Relaxed structures: I4/mmm WSi2(001) on I4/m Ga2Te5(101)

8 cells of WSi2(001) on 2 of Ga2Te5(101), with [010] along [1-1-1]; the film is strained by +3.6% and −0.6% in the plane and −0.4% along its normal. The learned potential PET-MAD placed the film on the substrate, for up to three pairs of terminations. DFT then relaxed up to 6 Å on each side of the interface, with the rest of the substrate held and the rest of the film rigid, and the same atoms of each slab alone.

The interface (20 Ga, 48 Si, 50 Te and 24 W atoms), relaxed in r2SCAN+rVV10:
142
Lattice="6.6256 0 0 -3.0729 12.766 0 0 0 50.4" pbc="T T F"
Te 3.451 4.487 6.801
Te -1.399 10.87 6.801
Te -0.079 1.798 7.798
Te 1.697 8.181 7.798
Ga 2.31 2.756 8.239
Ga 4.086 9.14 8.239
Te -0.991 4.567 8.6
Te 0.785 10.95 8.6
Te 3.327 0.951 9.829
Te -1.522 7.334 9.829
Ga 0.714 0.62 10.057
Ga 2.491 7.003 10.057
Te 1.685 4.558 10.468
Te 3.462 10.941 10.468
Te -0.242 1.681 12.299
Te 1.534 8.064 12.299
Ga 0.72 5.58 12.715
Ga 2.496 11.963 12.715
Te 4.734 5.309 13.053
Te -0.115 11.692 13.053
Te 2.256 1.714 14.018
Te 4.033 8.097 14.018
Te 1.555 4.502 14.984
Te 3.331 10.885 14.984
Ga 5.569 4.231 15.322
Ga 0.72 10.614 15.322
Te 4.754 1.747 15.738
Te -0.095 8.13 15.738
Te 4.607 5.365 17.512
Te -0.242 11.748 17.512
Ga 3.793 2.881 17.928
Ga -1.057 9.264 17.928
Te 1.181 2.61 18.266
Te 2.958 8.993 18.266
Te 0.48 5.398 19.231
Te 2.256 11.781 19.231
Te 4.628 1.803 20.197
Te -0.222 8.186 20.197
Ga 2.016 1.532 20.534
Ga 3.793 7.915 20.534
Te 2.978 5.431 20.951
Te -1.871 11.814 20.951
Te 1.055 2.666 22.724
Te 2.831 9.049 22.724
Ga 0.24 0.182 23.14
Ga 2.016 6.565 23.14
Te -0.595 6.294 23.478
Te 1.181 12.677 23.478
Te 3.553 2.699 24.444
Te -1.296 9.082 24.444
Te 2.851 5.487 25.409
Te -1.998 11.87 25.409
Ga 0.24 5.216 25.747
Ga 2.016 11.599 25.747
Te -0.575 2.732 26.163
Te 1.201 9.115 26.163
Te 4.025 0.034 27.816
Te -0.677 6.356 27.928
Ga 0.288 10.332 28.336
Ga 4.995 3.88 28.381
Te 2.334 3.639 28.616
Te -2.312 10.02 28.757
Te 1.811 6.364 29.618
Te 3.498 12.702 29.598
Te 1.253 9.238 30.629
Te 5.504 2.731 30.809
Te 4.621 6.506 30.995
Ga 2.672 2.676 31.109
Ga -1.389 9.08 31.097
Te -0.615 12.761 31.055
Si 1.79 3.221 33.379
Si 1.81 6.314 33.42
Si -1.46 9.588 33.446
Si 1.888 12.719 33.401
Si 5.107 3.186 33.499
Si -1.514 6.341 33.49
Si 1.859 9.577 33.482
Si -1.357 12.752 33.502
W 0.099 1.586 34.714
W 3.391 1.591 34.744
W 0.125 4.755 34.728
W 3.441 4.761 34.727
W 0.194 7.954 34.695
W 3.561 11.152 34.709
W 3.519 7.967 34.753
W 0.23 11.135 34.75
Si 1.756 3.159 35.982
Si 5.077 3.181 36.006
Si -1.493 6.365 36.008
Si 1.821 6.36 35.965
Si -1.441 9.544 35.994
Si 1.878 9.557 35.998
Si -1.364 12.753 36.012
Si 1.939 12.754 35.957
Si 0.075 1.576 37.278
Si 3.386 1.576 37.285
Si 0.138 4.765 37.284
Si 3.439 4.765 37.287
Si 0.192 7.958 37.278
Si 3.505 7.957 37.285
Si 0.249 11.149 37.287
Si 3.566 11.152 37.281
W 1.759 3.17 38.586
W 5.071 3.17 38.586
W -1.494 6.362 38.586
W 1.819 6.362 38.586
W -1.434 9.553 38.586
W 1.879 9.553 38.586
W -1.374 12.745 38.586
W 1.939 12.745 38.586
Si 0.074 1.574 39.862
Si 3.386 1.574 39.862
Si 0.134 4.765 39.862
Si 3.446 4.765 39.862
Si 0.193 7.957 39.862
Si 3.506 7.957 39.862
Si 0.254 11.148 39.862
Si 3.566 11.148 39.862
Si 1.76 3.169 41.158
Si 5.073 3.169 41.158
Si -1.493 6.361 41.158
Si 1.82 6.361 41.158
Si -1.433 9.552 41.158
Si 1.88 9.552 41.158
Si -1.373 12.744 41.158
Si 1.94 12.744 41.158
W 0.072 1.574 42.412
W 3.385 1.574 42.412
W 0.132 4.766 42.412
W 3.445 4.766 42.412
W 0.192 7.957 42.412
W 3.505 7.957 42.412
W 0.252 11.149 42.412
W 3.565 11.149 42.412
Si 1.761 3.169 43.654
Si 5.074 3.169 43.654
Si -1.492 6.361 43.654
Si 1.821 6.361 43.654
Si -1.432 9.552 43.654
Si 1.881 9.552 43.654
Si -1.372 12.744 43.654
Si 1.941 12.744 43.654

The strained slab of I4/mmm WSi2(001) alone (48 Si and 24 W atoms), relaxed in r2SCAN+rVV10:
72
Lattice="6.6256 0 0 -3.0729 12.766 0 0 0 24" pbc="T T F"
Si 1.753 3.179 6.922
Si 5.065 3.179 6.922
Si -1.5 6.37 6.923
Si 1.813 6.37 6.921
Si -1.44 9.562 6.921
Si 1.873 9.561 6.922
Si -1.38 12.753 6.921
Si 1.933 12.753 6.922
W 0.066 1.583 8.148
W 3.379 1.583 8.148
W 0.126 4.775 8.148
W 3.439 4.775 8.148
W 0.187 7.966 8.148
W 3.499 7.966 8.148
W 0.246 11.158 8.148
W 3.559 11.158 8.148
Si 1.753 3.179 9.415
Si 5.066 3.179 9.415
Si -1.5 6.37 9.415
Si 1.813 6.371 9.415
Si -1.44 9.562 9.415
Si 1.873 9.562 9.415
Si -1.38 12.753 9.415
Si 1.933 12.754 9.415
Si 0.066 1.584 10.7
Si 3.379 1.584 10.7
Si 0.126 4.775 10.7
Si 3.439 4.775 10.7
Si 0.186 7.967 10.7
Si 3.499 7.967 10.7
Si 0.246 11.158 10.7
Si 3.559 11.158 10.7
W 1.752 3.18 12.001
W 5.065 3.18 12.001
W -1.501 6.371 12.001
W 1.812 6.371 12.001
W -1.441 9.563 12.001
W 1.872 9.563 12.001
W -1.381 12.754 12.001
W 1.932 12.754 12.001
Si 0.067 1.583 13.277
Si 3.38 1.583 13.277
Si 0.127 4.774 13.277
Si 3.44 4.774 13.277
Si 0.187 7.966 13.277
Si 3.5 7.966 13.277
Si 0.247 11.157 13.277
Si 3.56 11.157 13.277
Si 1.753 3.179 14.573
Si 5.066 3.179 14.573
Si -1.499 6.37 14.573
Si 1.813 6.37 14.573
Si -1.44 9.562 14.573
Si 1.873 9.562 14.573
Si -1.379 12.753 14.573
Si 1.933 12.753 14.573
W 0.066 1.584 15.827
W 3.379 1.584 15.827
W 0.126 4.775 15.827
W 3.439 4.775 15.827
W 0.186 7.967 15.827
W 3.498 7.967 15.827
W 0.246 11.158 15.827
W 3.558 11.158 15.827
Si 1.755 3.179 17.069
Si 5.068 3.179 17.069
Si -1.498 6.37 17.069
Si 1.815 6.37 17.069
Si -1.438 9.562 17.069
Si 1.875 9.562 17.069
Si -1.378 12.753 17.069
Si 1.935 12.753 17.069
